Relaxed point defects in In4Sb3As (P-43m)

Each is one defect in a periodic cell, named by the atoms that it adds and removes. Nearby atoms may have rearranged, and its site needn't be the most stable one. Unless it was free, the lattice is the bulk crystal's, which may come from another functional.

One interstitial Ga atom (As12GaIn48Sb36, charge +1), relaxed in r2SCAN+rVV10:
97
Lattice="6.413 12.8261 6.413 6.413 6.413 -12.8261 -6.413 12.8261 -6.413" pbc="T T T"
In 1.409 20.646 -17.807
Sb 3.223 12.823 -15.998
Sb 0.016 16.04 -16.005
Sb 3.204 19.291 -15.998
Ga 3.209 22.452 -16.019
Sb 3.22 25.591 -15.998
In 4.878 14.362 -14.331
In 1.549 17.706 -14.339
In 4.882 27.179 -14.343
In 5.001 20.654 -14.215
Sb 3.217 22.453 -12.855
Sb 3.217 9.622 -12.791
As 0.015 12.836 -12.807
As 6.413 12.82 -12.782
Sb -3.203 16.029 -12.813
Sb 3.213 16.032 -12.804
As -0.005 19.229 -12.787
As 6.436 25.661 -12.782
As 6.515 19.135 -12.706
In 1.553 14.376 -11.256
In -1.557 17.684 -11.255
In 1.554 20.794 -11.285
In 4.874 24.112 -11.269
In 4.872 11.275 -11.23
In 7.975 14.351 -11.241
In 4.88 17.639 -11.219
In 7.997 20.809 -11.233
In 7.983 27.208 -11.237
Sb 3.218 6.418 -9.6
Sb -0.003 9.624 -9.589
Sb 6.471 9.613 -9.585
Sb -3.202 12.836 -9.591
Sb 3.2 12.817 -9.579
Sb -0.008 16.02 -9.594
Sb 6.436 15.995 -9.56
Sb 9.621 19.217 -9.603
Sb 3.245 19.26 -9.629
Sb 0.024 22.476 -9.63
Sb 6.421 22.45 -9.6
Sb 3.218 25.654 -9.607
In 1.591 17.692 -8.013
In 11.246 20.806 -7.976
In 4.88 7.957 -7.935
In 1.528 11.287 -7.92
In -1.549 14.375 -7.915
In 4.805 14.415 -7.927
In 7.955 17.705 -7.927
In 4.882 20.798 -7.94
In 1.557 24.122 -7.944
In 7.968 24.112 -7.936
In 4.876 27.205 -7.946
In 7.825 11.42 -7.798
As 12.73 19.126 -6.497
As 0.117 19.34 -6.518
As 0.002 6.425 -6.385
Sb -3.198 9.629 -6.373
Sb 3.209 9.613 -6.398
As 0 12.823 -6.369
Sb 9.603 16.001 -6.409
Sb 3.178 16.067 -6.367
As 6.419 19.251 -6.38
Sb 3.243 22.48 -6.404
As 6.299 12.926 -6.279
Sb -3.201 16.034 -6.325
In -1.398 17.842 -4.985
In 1.603 20.826 -4.864
In 1.545 7.97 -4.841
In -1.549 11.291 -4.816
In 4.801 11.284 -4.807
In 1.525 14.394 -4.83
In 7.957 14.415 -4.797
In 11.241 17.646 -4.84
In 4.87 17.714 -4.839
In 7.963 20.804 -4.833
In 4.887 24.134 -4.84
Sb 0.015 3.207 -3.18
Sb 3.199 6.401 -3.18
Sb -0.002 9.614 -3.166
Sb 3.179 12.849 -3.151
Sb -0.053 16.044 -3.17
Sb 6.408 16.065 -3.158
Sb 3.201 19.244 -3.178
Sb -0.009 22.409 -3.212
In 4.872 7.999 -1.597
In 1.562 24.053 -1.577
In 1.547 4.866 -1.503
In 1.589 11.229 -1.516
In 4.875 14.384 -1.519
In 1.54 17.706 -1.518
In 7.969 17.719 -1.513
In 4.861 20.797 -1.519
Sb 3.239 9.577 0.04
As 6.423 12.828 0.021
Sb 3.214 16.041 0.02
In 4.879 11.283 1.557
In 7.967 14.381 1.564
In 4.877 17.703 1.569

One interstitial Ga atom (As6GaIn24Sb18, charge +1), relaxed in HSE06:
49
Lattice="6.413 -6.413 6.413 6.413 -6.413 -6.413 6.413 12.8261 0" pbc="T T T"
In 7.819 -5.013 -5.002
In 11.248 4.816 -4.884
In 7.997 1.533 -4.802
Sb 9.597 -6.354 -3.178
Sb 6.477 -3.231 -3.181
Ga 9.62 -3.208 -3.218
Sb 12.76 -3.19 -3.184
Sb 9.649 -0.053 -3.176
Sb 12.827 3.207 -3.216
Sb 9.665 6.436 -3.239
In 8.014 4.87 -1.613
In 4.889 -4.875 -1.527
In 14.353 -1.548 -1.534
In 11.304 1.538 -1.531
In 4.847 1.579 -1.534
In 14.358 4.876 -1.536
In 11.413 -5.005 -1.403
In 7.839 -1.418 -1.408
As 6.512 6.518 -0.125
Sb 9.634 -9.616 -0.021
Sb 3.236 -3.172 -0.018
Sb 9.622 -3.213 -0.049
Sb 16.006 -3.242 -0.016
As 12.839 0.001 0.019
Sb 9.608 3.2 -0.021
As 12.819 6.405 0.021
As 12.917 -6.518 0.118
As 6.333 0.095 0.114
Sb 3.211 3.204 0.075
In 5.011 5.013 1.414
In 7.964 -4.861 1.535
In 11.277 -1.555 1.531
In 14.399 1.555 1.534
In 11.253 4.857 1.535
In 7.994 8.011 1.53
In 11.273 -8.018 1.604
In 4.834 -1.535 1.608
In 7.97 1.6 1.6
Sb 9.634 -6.393 3.203
Sb 6.421 -3.209 3.211
Sb 12.821 -3.206 3.208
Sb 9.611 -0.021 3.202
Sb 12.824 3.205 3.151
Sb 9.574 6.388 3.174
In 11.262 1.582 4.801
In 14.393 4.828 4.794
In 11.229 7.951 4.801
In 7.992 -1.586 4.878
As 12.732 6.303 6.286

One interstitial Ga atom (As6GaIn24Sb18, charge +3), relaxed in HSE06:
49
Lattice="6.413 -6.413 6.413 6.413 -6.413 -6.413 6.413 12.8261 0" pbc="T T T"
In 7.822 -4.864 -4.864
In 11.236 4.872 -4.871
Sb 12.824 3.223 -3.265
Sb 9.622 -6.421 -3.235
Sb 6.368 -3.177 -3.18
Sb 9.611 0.044 -3.18
Sb 6.469 3.232 -3.221
Sb 9.604 6.414 -3.22
In 4.855 1.558 -1.714
In 7.998 -1.574 -1.575
In 17.651 1.516 -1.561
In 11.313 1.577 -1.57
In 11.255 7.936 -1.569
In 11.262 -4.859 -1.452
In 14.463 -1.451 -1.456
In 14.267 4.783 -1.459
In 7.987 4.875 -1.539
In 7.945 11.272 -1.53
Sb 9.631 -9.629 -0.019
As 12.829 -6.424 0.042
Sb 9.6 -3.183 0.043
Sb 16.039 -3.237 -0.02
As 12.82 0.029 -0.002
As 19.195 -0.021 -0.018
Sb 3.235 3.172 0.01
Sb 9.665 3.226 -0.027
As 6.44 6.432 -0.022
As 12.803 6.433 0.003
Sb 9.609 9.598 -0.038
As 6.346 0.079 0.07
In 11.249 -7.977 1.54
In 7.976 -4.901 1.537
In 14.39 -4.85 1.542
In 11.331 -1.563 1.532
In 7.972 7.97 1.539
In 4.869 -1.706 1.566
In 8.138 1.543 1.563
Ga 4.808 1.602 1.628
In 14.384 1.564 1.553
In 11.3 4.842 1.563
In 4.881 4.982 1.556
Sb 9.586 -6.46 3.191
Sb 6.45 -3.279 3.243
Sb 9.695 -0.052 3.238
Sb 6.437 3.177 3.186
Sb 12.847 3.208 3.205
Sb 9.613 6.4 3.159
In 7.879 -1.466 4.802
In 11.312 1.567 4.853

One interstitial Ga atom (As6GaIn24Sb18, charge +2, atomic moments summing to 0.6 μB), relaxed in HSE06:
49
Lattice="6.413 -6.413 6.413 6.413 -6.413 -6.413 6.413 12.8261 0" pbc="T T T"
In 7.869 -4.872 -4.875
In 11.257 4.86 -4.863
Sb 9.6 -6.448 -3.2
Sb 6.394 -3.198 -3.189
Sb 9.626 0.012 -3.198
Sb 6.463 3.225 -3.227
Sb 12.829 3.215 -3.232
Sb 9.614 6.412 -3.221
In 4.855 1.56 -1.693
In 7.988 -1.566 -1.576
In 11.297 1.564 -1.567
In 11.266 7.939 -1.567
In 11.271 -4.864 -1.472
In 14.432 -1.469 -1.461
In 14.293 4.806 -1.464
In 7.979 4.879 -1.548
Sb 9.632 -9.632 -0.009
As 12.825 -6.416 0.046
Sb 9.604 -3.188 0.026
Sb 16.043 -3.225 -0.012
As 6.374 0.044 0.034
As 12.812 0.029 0.014
Sb 3.204 3.207 -0.033
Sb 9.651 3.227 -0.031
As 6.439 6.438 -0.023
As 12.8 6.427 0.015
Sb 9.606 9.596 -0.039
In 7.972 -4.883 1.54
In 14.404 -4.86 1.547
In 11.309 -1.563 1.54
In 4.891 4.944 1.534
In 7.972 7.971 1.55
In 11.262 -7.986 1.551
In 4.856 -1.68 1.558
Ga 4.813 1.598 1.616
In 8.103 1.555 1.562
In 14.383 1.564 1.558
In 11.28 4.85 1.565
Sb 9.594 -6.451 3.187
Sb 6.437 -3.254 3.227
Sb 9.673 -0.035 3.229
Sb 6.456 3.211 3.219
Sb 12.837 3.212 3.201
Sb 9.608 6.405 3.186
In 7.888 -1.476 4.819
In 11.3 1.567 4.851
In 14.36 4.862 4.872
In 11.252 7.937 4.853
As 12.793 6.39 6.395
